Relaxed structures from a DFT study of these cases:
- a 2-atom Mo cluster on Cu(100)
- a single Mo adatom on Cu(100)
- a 3-atom Mo cluster on Cu(100)
- a 4-atom Mo cluster on Cu(100)
- a 5-atom Mo cluster on Cu(100)
- a 6-atom Mo cluster on Cu(100)

They can include metastable forms and reference structures, such as a clean host or a free molecule. Learned potentials proposed many of the starting structures, and made any amorphous part.

A slab (Cu80Mo5, net moment 3.8 μB), relaxed in r2SCAN+rVV10 with the first 32 atoms held:
85
Lattice="10.0709 0 0 0 10.0709 0 0 0 25.6" pbc="T T F"
Cu 0 0 2
Cu 2.518 0 2
Cu 5.035 0 2
Cu 7.553 0 2
Cu 0 2.518 2
Cu 2.518 2.518 2
Cu 5.035 2.518 2
Cu 7.553 2.518 2
Cu 0 5.035 2
Cu 2.518 5.035 2
Cu 5.035 5.035 2
Cu 7.553 5.035 2
Cu 0 7.553 2
Cu 2.518 7.553 2
Cu 5.035 7.553 2
Cu 7.553 7.553 2
Cu 1.259 1.259 3.78
Cu 3.777 1.259 3.78
Cu 6.294 1.259 3.78
Cu 8.812 1.259 3.78
Cu 1.259 3.777 3.78
Cu 3.777 3.777 3.78
Cu 6.294 3.777 3.78
Cu 8.812 3.777 3.78
Cu 1.259 6.294 3.78
Cu 3.777 6.294 3.78
Cu 6.294 6.294 3.78
Cu 8.812 6.294 3.78
Cu 1.259 8.812 3.78
Cu 3.777 8.812 3.78
Cu 6.294 8.812 3.78
Cu 8.812 8.812 3.78
Cu 0.001 0.002 5.566
Cu 2.508 0.002 5.56
Cu 5.033 0.007 5.564
Cu 7.568 0.007 5.559
Cu 0.004 2.52 5.563
Cu 2.513 2.521 5.566
Cu 5.035 2.526 5.556
Cu 7.565 2.529 5.559
Cu 2.509 5.028 5.568
Cu 5.037 5.03 5.563
Cu 7.561 5.033 5.564
Cu 10.067 5.031 5.57
Cu 2.504 7.547 5.558
Cu 5.029 7.548 5.567
Cu 7.563 7.547 5.558
Cu 10.069 7.548 5.561
Cu 3.762 1.27 7.333
Cu 6.311 1.289 7.31
Cu 8.831 1.277 7.347
Cu 3.761 6.278 7.329
Cu 6.304 6.284 7.331
Cu 3.744 8.815 7.315
Cu 6.314 8.807 7.298
Cu 8.815 8.8 7.349
Cu 1.271 1.253 7.367
Cu 1.257 3.757 7.359
Cu 3.783 3.768 7.354
Cu 6.304 3.785 7.355
Cu 8.809 3.788 7.377
Cu 1.249 6.291 7.354
Cu 8.799 6.294 7.368
Cu 1.255 8.809 7.355
Cu 5.082 0.042 8.977
Cu 5.015 7.563 8.983
Cu 7.594 0.026 9.052
Cu 0.014 2.516 9.101
Cu 5.056 2.532 9.13
Cu 7.559 2.53 9.099
Cu 2.49 4.987 9.085
Cu 5.065 4.99 9.126
Cu 10.066 5.037 9.099
Cu 2.455 7.539 9.147
Cu 10.057 7.552 9.099
Cu 10.061 10.067 9.093
Cu 2.533 2.506 9.17
Cu 7.544 5.056 9.171
Cu 7.577 7.55 9.164
Cu 2.466 10.062 9.16
Mo 3.924 1.051 11.024
Mo 3.768 6.203 10.976
Mo 6.24 8.963 10.982
Mo 5.981 6.591 11.143
Mo 3.942 8.813 11.067

A slab (Cu80Mo5, net moment 3.1 μB), relaxed in r2SCAN+rVV10 with the first 32 atoms held:
85
Lattice="10.0709 0 0 0 10.0709 0 0 0 25.6" pbc="T T F"
Cu 0 0 2
Cu 2.518 0 2
Cu 5.035 0 2
Cu 7.553 0 2
Cu 0 2.518 2
Cu 2.518 2.518 2
Cu 5.035 2.518 2
Cu 7.553 2.518 2
Cu 0 5.035 2
Cu 2.518 5.035 2
Cu 5.035 5.035 2
Cu 7.553 5.035 2
Cu 0 7.553 2
Cu 2.518 7.553 2
Cu 5.035 7.553 2
Cu 7.553 7.553 2
Cu 1.259 1.259 3.78
Cu 3.777 1.259 3.78
Cu 6.294 1.259 3.78
Cu 8.812 1.259 3.78
Cu 1.259 3.777 3.78
Cu 3.777 3.777 3.78
Cu 6.294 3.777 3.78
Cu 8.812 3.777 3.78
Cu 1.259 6.294 3.78
Cu 3.777 6.294 3.78
Cu 6.294 6.294 3.78
Cu 8.812 6.294 3.78
Cu 1.259 8.812 3.78
Cu 3.777 8.812 3.78
Cu 6.294 8.812 3.78
Cu 8.812 8.812 3.78
Cu 2.504 0.008 5.568
Cu 5.029 0.009 5.562
Cu 7.556 0.003 5.562
Cu 10.07 0 5.569
Cu 2.509 2.517 5.565
Cu 5.035 2.518 5.562
Cu 7.555 2.51 5.566
Cu 10.07 2.511 5.563
Cu 0.006 5.03 5.565
Cu 2.511 5.034 5.558
Cu 5.041 5.031 5.566
Cu 7.565 5.029 5.569
Cu 0 7.551 5.562
Cu 2.508 7.56 5.561
Cu 5.041 7.56 5.566
Cu 7.566 7.554 5.562
Cu 3.768 1.269 7.349
Cu 8.829 3.748 7.342
Cu 3.764 3.779 7.333
Cu 6.304 3.766 7.344
Cu 3.765 6.306 7.305
Cu 6.326 6.288 7.328
Cu 3.763 8.831 7.332
Cu 6.304 8.832 7.321
Cu 8.789 1.245 7.374
Cu 1.239 1.266 7.365
Cu 6.288 1.261 7.354
Cu 1.268 3.78 7.369
Cu 1.268 6.291 7.356
Cu 8.827 6.288 7.355
Cu 1.253 8.803 7.36
Cu 8.809 8.812 7.356
Cu 4.979 5.05 9.037
Cu 5.061 7.57 8.989
Cu 2.481 0.015 9.088
Cu 5.03 0.073 9.128
Cu 2.51 2.527 9.106
Cu 5.005 2.528 9.116
Cu 10.054 2.514 9.1
Cu 0.051 5.035 9.105
Cu 7.664 4.967 9.087
Cu 0 7.546 9.106
Cu 2.485 7.526 9.141
Cu 7.595 7.569 9.127
Cu 10.042 10.063 9.101
Cu 7.537 2.469 9.161
Cu 2.537 5.054 9.159
Cu 7.519 10.046 9.166
Mo 6.138 3.922 10.994
Mo 6.485 6.13 11.011
Mo 3.768 8.803 11.028
Mo 4.088 6.486 11.118
Mo 5.973 8.715 11.129

A slab (Cu80Mo5), relaxed in r2SCAN+rVV10 with the first 32 atoms held:
85
Lattice="10.0709 0 0 0 10.0709 0 0 0 25.6" pbc="T T F"
Cu 0 0 2
Cu 2.518 0 2
Cu 5.035 0 2
Cu 7.553 0 2
Cu 0 2.518 2
Cu 2.518 2.518 2
Cu 5.035 2.518 2
Cu 7.553 2.518 2
Cu 0 5.035 2
Cu 2.518 5.035 2
Cu 5.035 5.035 2
Cu 7.553 5.035 2
Cu 0 7.553 2
Cu 2.518 7.553 2
Cu 5.035 7.553 2
Cu 7.553 7.553 2
Cu 1.259 1.259 3.78
Cu 3.777 1.259 3.78
Cu 6.294 1.259 3.78
Cu 8.812 1.259 3.78
Cu 1.259 3.777 3.78
Cu 3.777 3.777 3.78
Cu 6.294 3.777 3.78
Cu 8.812 3.777 3.78
Cu 1.259 6.294 3.78
Cu 3.777 6.294 3.78
Cu 6.294 6.294 3.78
Cu 8.812 6.294 3.78
Cu 1.259 8.812 3.78
Cu 3.777 8.812 3.78
Cu 6.294 8.812 3.78
Cu 8.812 8.812 3.78
Cu 2.517 0.008 5.558
Cu 7.553 0.001 5.567
Cu 10.069 0 5.572
Cu 0.008 2.518 5.558
Cu 2.518 2.518 5.566
Cu 5.028 2.517 5.558
Cu 7.553 2.518 5.56
Cu -0.001 5.037 5.572
Cu 2.518 5.028 5.558
Cu 5.037 5.036 5.572
Cu 7.554 5.034 5.567
Cu 0.001 7.554 5.567
Cu 2.518 7.553 5.559
Cu 5.034 7.552 5.567
Cu 7.553 7.553 5.566
Cu 5.036 10.069 5.572
Cu 6.29 1.268 7.341
Cu 8.815 1.268 7.342
Cu 6.292 3.766 7.341
Cu 8.817 3.768 7.34
Cu 1.268 6.292 7.342
Cu 3.767 6.29 7.34
Cu 6.296 6.294 7.349
Cu 8.812 6.296 7.35
Cu 1.268 8.817 7.341
Cu 3.766 8.815 7.34
Cu 6.295 8.811 7.348
Cu 8.811 8.812 7.349
Cu 1.262 1.264 7.356
Cu 3.772 1.262 7.355
Cu 1.264 3.773 7.355
Cu 3.773 3.772 7.355
Cu 0.016 0.02 9.089
Cu 5.015 0.015 9.088
Cu 7.55 0.083 9.111
Cu 2.518 2.518 9.094
Cu 5.043 2.515 9.104
Cu 7.554 2.518 9.113
Cu 10.064 2.52 9.103
Cu 0.021 5.019 9.089
Cu 2.52 5.043 9.104
Cu 5.019 5.015 9.088
Cu 7.556 4.953 9.109
Cu 0.083 7.557 9.111
Cu 2.517 7.553 9.113
Cu 4.953 7.55 9.109
Cu 7.553 7.555 9.098
Cu 2.516 10.063 9.103
Mo 6.309 6.305 11.007
Mo 8.799 6.308 11.008
Mo 6.304 8.798 11.008
Mo 8.799 8.8 11.011
Mo 7.548 7.559 12.677

A slab (Cu80Mo5), relaxed in r2SCAN+rVV10 with the first 32 atoms held:
85
Lattice="10.0709 0 0 0 10.0709 0 0 0 25.6" pbc="T T F"
Cu 0 0 2
Cu 2.518 0 2
Cu 5.035 0 2
Cu 7.553 0 2
Cu 0 2.518 2
Cu 2.518 2.518 2
Cu 5.035 2.518 2
Cu 7.553 2.518 2
Cu 0 5.035 2
Cu 2.518 5.035 2
Cu 5.035 5.035 2
Cu 7.553 5.035 2
Cu 0 7.553 2
Cu 2.518 7.553 2
Cu 5.035 7.553 2
Cu 7.553 7.553 2
Cu 1.259 1.259 3.78
Cu 3.777 1.259 3.78
Cu 6.294 1.259 3.78
Cu 8.812 1.259 3.78
Cu 1.259 3.777 3.78
Cu 3.777 3.777 3.78
Cu 6.294 3.777 3.78
Cu 8.812 3.777 3.78
Cu 1.259 6.294 3.78
Cu 3.777 6.294 3.78
Cu 6.294 6.294 3.78
Cu 8.812 6.294 3.78
Cu 1.259 8.812 3.78
Cu 3.777 8.812 3.78
Cu 6.294 8.812 3.78
Cu 8.812 8.812 3.78
Cu 2.506 0.009 5.559
Cu 7.561 -0.001 5.569
Cu 10.065 0.004 5.562
Cu 0.008 2.526 5.579
Cu 2.515 2.523 5.564
Cu 5.04 2.522 5.563
Cu 7.567 2.523 5.57
Cu -0.001 5.034 5.563
Cu 2.507 5.021 5.56
Cu 5.038 5.031 5.558
Cu 7.568 5.031 5.56
Cu 2.506 7.549 5.567
Cu 5.035 7.545 5.568
Cu 7.555 7.553 5.564
Cu 10.061 7.557 5.564
Cu 5.039 10.068 5.569
Cu 3.763 1.27 7.323
Cu 6.31 1.267 7.326
Cu 6.298 3.785 7.35
Cu 1.232 6.279 7.337
Cu 3.766 6.263 7.325
Cu 6.312 6.275 7.338
Cu 1.24 8.833 7.341
Cu 3.756 8.806 7.324
Cu 1.274 1.266 7.373
Cu 8.825 1.26 7.358
Cu 1.29 3.774 7.391
Cu 3.784 3.776 7.361
Cu 8.829 3.8 7.367
Cu 8.798 6.309 7.372
Cu 6.305 8.789 7.357
Cu 8.794 8.815 7.378
Cu 5.039 0.01 9.016
Cu 0.014 -0.001 9.106
Cu 0.01 2.522 9.107
Cu 5.009 2.502 9.097
Cu 7.577 2.555 9.076
Cu 0.023 5.04 9.102
Cu 7.575 5.038 9.148
Cu 2.567 5.066 9.133
Cu 2.388 7.538 9.066
Cu 10.048 7.561 9.098
Cu 2.507 0.02 9.18
Cu 7.6 0.018 9.159
Cu 2.538 2.513 9.177
Cu 5.064 4.904 9.197
Cu 7.609 7.587 9.249
Mo 4.983 7.455 9.273
Cu 6.362 6.239 10.896
Mo 6.302 1.386 11.019
Mo 3.787 8.634 10.962
Mo 6.076 9.04 11.123
Mo 4.136 1.09 11.166

A slab (Cu80Mo5, net moment 1.9 μB), relaxed in RPBE with the first 32 atoms held:
85
Lattice="10.3891 0 0 0 10.3891 0 0 0 26.409" pbc="T T F"
Cu 0 0 2.063
Cu 2.598 0 2.063
Cu 5.194 0 2.063
Cu 7.792 0 2.063
Cu 0 2.598 2.063
Cu 2.598 2.598 2.063
Cu 5.194 2.598 2.063
Cu 7.792 2.598 2.063
Cu 0 5.194 2.063
Cu 2.598 5.194 2.063
Cu 5.194 5.194 2.063
Cu 7.792 5.194 2.063
Cu 0 7.792 2.063
Cu 2.598 7.792 2.063
Cu 5.194 7.792 2.063
Cu 7.792 7.792 2.063
Cu 1.299 1.299 3.9
Cu 3.896 1.299 3.9
Cu 6.493 1.299 3.9
Cu 9.091 1.299 3.9
Cu 1.299 3.896 3.9
Cu 3.896 3.896 3.9
Cu 6.493 3.896 3.9
Cu 9.091 3.896 3.9
Cu 1.299 6.493 3.9
Cu 3.896 6.493 3.9
Cu 6.493 6.493 3.9
Cu 9.091 6.493 3.9
Cu 1.299 9.091 3.9
Cu 3.896 9.091 3.9
Cu 6.493 9.091 3.9
Cu 9.091 9.091 3.9
Cu 0.001 0.003 5.742
Cu 2.584 0.001 5.729
Cu 5.192 0.009 5.734
Cu 7.81 0.01 5.729
Cu 0.008 2.603 5.741
Cu 2.594 2.603 5.742
Cu 5.196 2.61 5.73
Cu 7.807 2.615 5.733
Cu 2.589 5.184 5.745
Cu 5.195 5.185 5.739
Cu 7.801 5.192 5.741
Cu 10.386 5.193 5.749
Cu 2.577 7.782 5.731
Cu 5.185 7.782 5.735
Cu 7.804 7.782 5.729
Cu 10.387 7.787 5.736
Cu 3.879 1.31 7.548
Cu 6.516 1.337 7.528
Cu 3.85 9.087 7.527
Cu 6.513 9.076 7.501
Cu 1.318 1.291 7.602
Cu 9.109 1.321 7.575
Cu 1.315 3.876 7.601
Cu 3.911 3.885 7.597
Cu 6.5 3.911 7.6
Cu 9.089 3.917 7.61
Cu 1.291 6.489 7.589
Cu 3.88 6.472 7.556
Cu 6.5 6.479 7.56
Cu 9.068 6.504 7.606
Cu 1.297 9.089 7.593
Cu 9.087 9.079 7.575
Cu 5.239 0.022 9.193
Cu 5.173 7.809 9.242
Cu 7.82 0.026 9.327
Cu 0.026 2.598 9.371
Cu 5.22 2.582 9.427
Cu 7.805 2.621 9.372
Cu 2.591 5.145 9.387
Cu 5.223 5.144 9.44
Cu 0.002 5.199 9.371
Cu 2.533 7.769 9.432
Cu 10.364 7.795 9.374
Cu 10.37 10.387 9.36
Cu 2.538 -0.001 9.481
Cu 2.648 2.563 9.475
Cu 7.775 5.25 9.463
Cu 7.789 7.825 9.478
Mo 4.152 0.953 11.305
Mo 3.938 6.462 11.283
Mo 6.354 9.325 11.292
Mo 4.051 9.07 11.364
Mo 6.111 6.897 11.475

A slab (Cu80Mo5), relaxed in PBEsol with the first 32 atoms held:
85
Lattice="10.08 0 0 0 10.08 0 0 0 25.623" pbc="T T F"
Cu 0 0 2.002
Cu 2.52 0 2.002
Cu 5.04 0 2.002
Cu 7.56 0 2.002
Cu 0 2.52 2.002
Cu 2.52 2.52 2.002
Cu 5.04 2.52 2.002
Cu 7.56 2.52 2.002
Cu 0 5.04 2.002
Cu 2.52 5.04 2.002
Cu 5.04 5.04 2.002
Cu 7.56 5.04 2.002
Cu 0 7.56 2.002
Cu 2.52 7.56 2.002
Cu 5.04 7.56 2.002
Cu 7.56 7.56 2.002
Cu 1.26 1.26 3.783
Cu 3.78 1.26 3.783
Cu 6.3 1.26 3.783
Cu 8.82 1.26 3.783
Cu 1.26 3.78 3.783
Cu 3.78 3.78 3.783
Cu 6.3 3.78 3.783
Cu 8.82 3.78 3.783
Cu 1.26 6.3 3.783
Cu 3.78 6.3 3.783
Cu 6.3 6.3 3.783
Cu 8.82 6.3 3.783
Cu 1.26 8.82 3.783
Cu 3.78 8.82 3.783
Cu 6.3 8.82 3.783
Cu 8.82 8.82 3.783
Cu 0.001 0.004 5.571
Cu 2.507 0 5.559
Cu 5.036 0.007 5.571
Cu 7.576 0.01 5.56
Cu 0.008 2.526 5.568
Cu 2.518 2.525 5.571
Cu 5.04 2.53 5.564
Cu 7.575 2.538 5.562
Cu 2.514 5.03 5.576
Cu 5.041 5.032 5.572
Cu 7.57 5.038 5.57
Cu 10.077 5.038 5.578
Cu 2.5 7.55 5.563
Cu 7.571 7.547 5.559
Cu 5.029 7.55 5.57
Cu 10.077 7.554 5.564
Cu 3.754 1.274 7.334
Cu 6.325 1.301 7.306
Cu 8.841 1.284 7.348
Cu 3.762 6.275 7.343
Cu 6.31 6.282 7.343
Cu 3.727 8.815 7.31
Cu 6.326 8.803 7.282
Cu 8.82 8.81 7.349
Cu 1.275 1.256 7.377
Cu 1.272 3.759 7.373
Cu 3.794 3.768 7.374
Cu 6.312 3.793 7.372
Cu 8.822 3.798 7.385
Cu 1.249 6.292 7.363
Cu 8.803 6.31 7.381
Cu 1.248 8.82 7.362
Cu 5.078 0.017 8.911
Cu 7.595 0.035 9.049
Cu 5.025 7.577 8.976
Cu 0.028 2.521 9.103
Cu 7.577 2.544 9.107
Cu 0.001 5.043 9.104
Cu 2.501 4.981 9.113
Cu 2.446 7.54 9.145
Cu 10.058 7.565 9.109
Cu 10.053 10.078 9.094
Cu 2.433 0.003 9.202
Cu 2.569 2.495 9.211
Cu 5.075 2.509 9.156
Cu 5.072 4.982 9.159
Cu 7.553 5.088 9.185
Cu 7.572 7.592 9.193
Mo 4.025 0.917 10.947
Mo 3.797 6.253 10.944
Mo 6.203 9.069 10.961
Mo 5.963 6.677 11.141
Mo 3.901 8.799 11.053

A slab (Cu80Mo5), relaxed in RPBE with the first 32 atoms held:
85
Lattice="10.3891 0 0 0 10.3891 0 0 0 26.409" pbc="T T F"
Cu 0 0 2.063
Cu 2.598 0 2.063
Cu 5.194 0 2.063
Cu 7.792 0 2.063
Cu 0 2.598 2.063
Cu 2.598 2.598 2.063
Cu 5.194 2.598 2.063
Cu 7.792 2.598 2.063
Cu 0 5.194 2.063
Cu 2.598 5.194 2.063
Cu 5.194 5.194 2.063
Cu 7.792 5.194 2.063
Cu 0 7.792 2.063
Cu 2.598 7.792 2.063
Cu 5.194 7.792 2.063
Cu 7.792 7.792 2.063
Cu 1.299 1.299 3.9
Cu 3.896 1.299 3.9
Cu 6.493 1.299 3.9
Cu 9.091 1.299 3.9
Cu 1.299 3.896 3.9
Cu 3.896 3.896 3.9
Cu 6.493 3.896 3.9
Cu 9.091 3.896 3.9
Cu 1.299 6.493 3.9
Cu 3.896 6.493 3.9
Cu 6.493 6.493 3.9
Cu 9.091 6.493 3.9
Cu 1.299 9.091 3.9
Cu 3.896 9.091 3.9
Cu 6.493 9.091 3.9
Cu 9.091 9.091 3.9
Cu 0 -0.001 5.745
Cu 2.597 0.008 5.732
Cu 5.195 0.001 5.744
Cu 7.793 0.003 5.737
Cu 0.008 2.597 5.732
Cu 2.597 2.597 5.742
Cu 5.186 2.598 5.732
Cu 7.792 2.597 5.733
Cu 0 5.195 5.744
Cu 2.597 5.186 5.732
Cu 5.195 5.195 5.744
Cu 7.793 5.193 5.737
Cu 0.003 7.792 5.738
Cu 2.597 7.792 5.733
Cu 5.193 7.793 5.737
Cu 7.793 7.793 5.735
Cu 1.299 1.298 7.588
Cu 3.895 1.3 7.586
Cu 6.491 1.306 7.569
Cu 9.094 1.304 7.57
Cu 1.299 3.894 7.586
Cu 3.893 3.894 7.585
Cu 6.489 3.891 7.566
Cu 9.094 3.89 7.567
Cu 1.305 6.491 7.571
Cu 3.889 6.49 7.566
Cu 6.496 6.496 7.566
Cu 9.091 6.496 7.57
Cu 1.306 9.092 7.572
Cu 3.89 9.095 7.566
Cu 6.497 9.092 7.566
Cu 9.092 9.09 7.57
Cu 0.013 0.011 9.381
Cu 5.183 0.014 9.375
Cu 7.793 0.086 9.403
Cu 2.597 2.597 9.365
Cu 5.206 2.598 9.378
Cu 7.791 2.605 9.374
Cu 10.376 2.596 9.38
Cu 7.79 5.115 9.393
Cu 0.012 5.18 9.376
Cu 2.595 5.206 9.379
Cu 5.178 5.181 9.371
Cu 0.087 7.791 9.406
Cu 2.61 7.791 9.383
Cu 5.117 7.795 9.391
Cu 7.792 7.796 9.362
Cu 2.599 10.377 9.379
Mo 6.53 6.534 11.309
Mo 9.04 6.533 11.315
Mo 6.532 9.043 11.321
Mo 9.04 9.038 11.325
Mo 7.775 7.783 13.013

A slab (Cu80Mo5), relaxed in PBEsol with the first 32 atoms held:
85
Lattice="10.08 0 0 0 10.08 0 0 0 25.623" pbc="T T F"
Cu 0 0 2.002
Cu 2.52 0 2.002
Cu 5.04 0 2.002
Cu 7.56 0 2.002
Cu 0 2.52 2.002
Cu 2.52 2.52 2.002
Cu 5.04 2.52 2.002
Cu 7.56 2.52 2.002
Cu 0 5.04 2.002
Cu 2.52 5.04 2.002
Cu 5.04 5.04 2.002
Cu 7.56 5.04 2.002
Cu 0 7.56 2.002
Cu 2.52 7.56 2.002
Cu 5.04 7.56 2.002
Cu 7.56 7.56 2.002
Cu 1.26 1.26 3.783
Cu 3.78 1.26 3.783
Cu 6.3 1.26 3.783
Cu 8.82 1.26 3.783
Cu 1.26 3.78 3.783
Cu 3.78 3.78 3.783
Cu 6.3 3.78 3.783
Cu 8.82 3.78 3.783
Cu 1.26 6.3 3.783
Cu 3.78 6.3 3.783
Cu 6.3 6.3 3.783
Cu 8.82 6.3 3.783
Cu 1.26 8.82 3.783
Cu 3.78 8.82 3.783
Cu 6.3 8.82 3.783
Cu 8.82 8.82 3.783
Cu 2.521 0.007 5.56
Cu 7.559 0 5.569
Cu 10.078 -0.001 5.572
Cu 0.007 2.52 5.559
Cu 2.522 2.52 5.569
Cu 5.034 2.52 5.561
Cu 7.559 2.52 5.563
Cu 2.521 5.033 5.56
Cu 5.041 5.042 5.575
Cu 7.559 5.04 5.57
Cu 10.079 5.041 5.572
Cu 0 7.56 5.569
Cu 2.521 7.56 5.563
Cu 5.039 7.56 5.571
Cu 7.558 7.56 5.571
Cu 5.041 10.078 5.574
Cu 6.296 1.267 7.346
Cu 8.824 1.268 7.342
Cu 6.296 3.772 7.345
Cu 8.824 3.771 7.341
Cu 1.268 6.296 7.34
Cu 3.772 6.297 7.346
Cu 1.268 8.825 7.34
Cu 3.772 8.823 7.346
Cu 1.264 1.264 7.354
Cu 3.779 1.263 7.358
Cu 1.264 3.777 7.354
Cu 3.778 3.777 7.358
Cu 6.298 6.3 7.357
Cu 8.819 6.299 7.351
Cu 6.298 8.82 7.357
Cu 8.819 8.822 7.351
Cu 0.02 0.021 9.094
Cu 5.02 0.018 9.101
Cu 7.562 0.087 9.121
Cu 2.521 2.52 9.09
Cu 5.048 2.52 9.103
Cu 7.561 2.52 9.109
Cu 10.074 2.52 9.098
Cu 0.021 5.02 9.093
Cu 2.518 5.047 9.099
Cu 5.021 5.02 9.1
Cu 7.563 4.952 9.117
Cu 0.085 7.561 9.111
Cu 2.515 7.561 9.109
Cu 4.951 7.56 9.126
Cu 7.562 7.561 9.093
Cu 2.519 10.074 9.099
Mo 6.326 6.312 10.989
Mo 8.814 6.315 10.986
Mo 6.323 8.804 10.992
Mo 8.814 8.803 10.988
Mo 7.567 7.56 12.653

A slab (Cu80Mo6), relaxed in r2SCAN+rVV10 with the first 32 atoms held:
86
Lattice="10.0709 0 0 0 10.0709 0 0 0 25.6" pbc="T T F"
Cu 0 0 2
Cu 2.518 0 2
Cu 5.035 0 2
Cu 7.553 0 2
Cu 0 2.518 2
Cu 2.518 2.518 2
Cu 5.035 2.518 2
Cu 7.553 2.518 2
Cu 0 5.035 2
Cu 2.518 5.035 2
Cu 5.035 5.035 2
Cu 7.553 5.035 2
Cu 0 7.553 2
Cu 2.518 7.553 2
Cu 5.035 7.553 2
Cu 7.553 7.553 2
Cu 1.259 1.259 3.78
Cu 3.777 1.259 3.78
Cu 6.294 1.259 3.78
Cu 8.812 1.259 3.78
Cu 1.259 3.777 3.78
Cu 3.777 3.777 3.78
Cu 6.294 3.777 3.78
Cu 8.812 3.777 3.78
Cu 1.259 6.294 3.78
Cu 3.777 6.294 3.78
Cu 6.294 6.294 3.78
Cu 8.812 6.294 3.78
Cu 1.259 8.812 3.78
Cu 3.777 8.812 3.78
Cu 6.294 8.812 3.78
Cu 8.812 8.812 3.78
Cu 2.52 2.508 5.561
Cu 5.054 2.51 5.562
Cu 7.558 2.518 5.567
Cu 10.063 2.515 5.562
Cu 2.52 5.045 5.562
Cu 5.054 5.043 5.562
Cu 7.558 5.036 5.567
Cu 10.063 5.039 5.562
Cu 2.51 7.559 5.561
Cu 5.04 7.561 5.564
Cu 7.553 7.554 5.569
Cu 10.057 7.556 5.571
Cu 2.51 10.065 5.561
Cu 5.04 10.063 5.564
Cu 7.553 10.07 5.569
Cu 10.056 10.068 5.571
Cu 3.785 1.237 7.322
Cu 1.245 1.254 7.339
Cu 1.253 3.777 7.307
Cu 3.812 3.777 7.295
Cu 1.245 6.299 7.339
Cu 3.785 6.317 7.322
Cu 1.238 8.812 7.346
Cu 6.301 1.241 7.354
Cu 8.816 1.267 7.373
Cu 6.309 3.777 7.355
Cu 8.828 3.777 7.364
Cu 6.301 6.312 7.354
Cu 8.816 6.287 7.373
Cu 3.767 8.812 7.353
Cu 6.265 8.812 7.38
Cu 8.788 8.812 7.369
Cu 2.549 2.535 9.001
Cu 2.549 5.019 9.001
Cu 5.092 2.471 9.093
Cu 7.57 2.52 9.105
Cu 7.57 5.033 9.105
Cu 5.092 5.082 9.093
Cu 2.498 7.593 9.112
Cu 7.524 7.555 9.109
Cu 10.034 7.561 9.126
Cu 2.498 10.031 9.112
Cu 7.524 10.069 9.109
Cu 10.034 10.063 9.126
Cu 10.069 2.545 9.169
Cu 10.069 5.008 9.169
Cu 4.996 7.563 9.175
Cu 4.996 10.062 9.175
Mo 1.279 1.293 11.041
Mo 1.279 6.26 11.041
Mo 3.441 1.383 11.112
Mo 4.116 3.777 11.066
Mo 3.441 6.17 11.112
Mo 1.791 3.777 11.172

A slab (Cu80Mo6, net moment 1.3 μB), relaxed in r2SCAN+rVV10 with the first 32 atoms held:
86
Lattice="10.0709 0 0 0 10.0709 0 0 0 25.6" pbc="T T F"
Cu 0 0 2
Cu 2.518 0 2
Cu 5.035 0 2
Cu 7.553 0 2
Cu 0 2.518 2
Cu 2.518 2.518 2
Cu 5.035 2.518 2
Cu 7.553 2.518 2
Cu 0 5.035 2
Cu 2.518 5.035 2
Cu 5.035 5.035 2
Cu 7.553 5.035 2
Cu 0 7.553 2
Cu 2.518 7.553 2
Cu 5.035 7.553 2
Cu 7.553 7.553 2
Cu 1.259 1.259 3.78
Cu 3.777 1.259 3.78
Cu 6.294 1.259 3.78
Cu 8.812 1.259 3.78
Cu 1.259 3.777 3.78
Cu 3.777 3.777 3.78
Cu 6.294 3.777 3.78
Cu 8.812 3.777 3.78
Cu 1.259 6.294 3.78
Cu 3.777 6.294 3.78
Cu 6.294 6.294 3.78
Cu 8.812 6.294 3.78
Cu 1.259 8.812 3.78
Cu 3.777 8.812 3.78
Cu 6.294 8.812 3.78
Cu 8.812 8.812 3.78
Cu 0.005 0.001 5.564
Cu 2.514 0.002 5.567
Cu 0.007 2.518 5.554
Cu 2.514 2.514 5.564
Cu 5.014 2.509 5.564
Cu 7.538 2.507 5.56
Cu 2.529 5.044 5.564
Cu 5.033 5.042 5.571
Cu 7.554 5.046 5.558
Cu 0.017 5.056 5.56
Cu 5.044 7.542 5.586
Cu 0.01 7.568 5.575
Cu 2.538 7.567 5.571
Cu 7.554 7.553 5.578
Cu 5.011 10.044 5.557
Cu 7.545 10.054 5.556
Cu 6.236 1.202 7.3
Cu 8.804 1.245 7.31
Cu 1.272 3.79 7.335
Cu 6.268 3.783 7.304
Cu 8.829 3.781 7.272
Cu 1.306 6.337 7.336
Cu 8.827 6.313 7.347
Cu 3.741 1.245 7.366
Cu 1.242 1.28 7.367
Cu 3.761 3.767 7.36
Cu 3.806 6.279 7.386
Cu 6.326 6.273 7.392
Cu 3.784 8.799 7.389
Cu 6.295 8.79 7.374
Cu 8.811 8.831 7.362
Cu 1.269 8.854 7.37
Cu 7.444 2.449 8.915
Cu 0.109 5.127 9.038
Cu 2.503 0.015 9.116
Cu 4.956 2.467 9.117
Cu 10.029 2.554 9.086
Cu 7.698 4.914 9.102
Cu 5.035 4.972 9.141
Cu 0.042 7.647 9.097
Cu 2.537 7.554 9.124
Cu 7.566 7.602 9.147
Cu 5.034 10.04 9.118
Cu 7.552 0.014 9.152
Cu 10.034 0.075 9.159
Cu 2.462 2.543 9.151
Cu 2.543 5.031 9.156
Cu 5.061 7.504 9.173
Mo 6.558 6.014 11.038
Mo 6.37 3.658 11.076
Mo 8.921 6.351 11.061
Mo 8.389 2.437 11.179
Mo 0.055 3.966 11.312
Mo 8.346 4.735 12.644
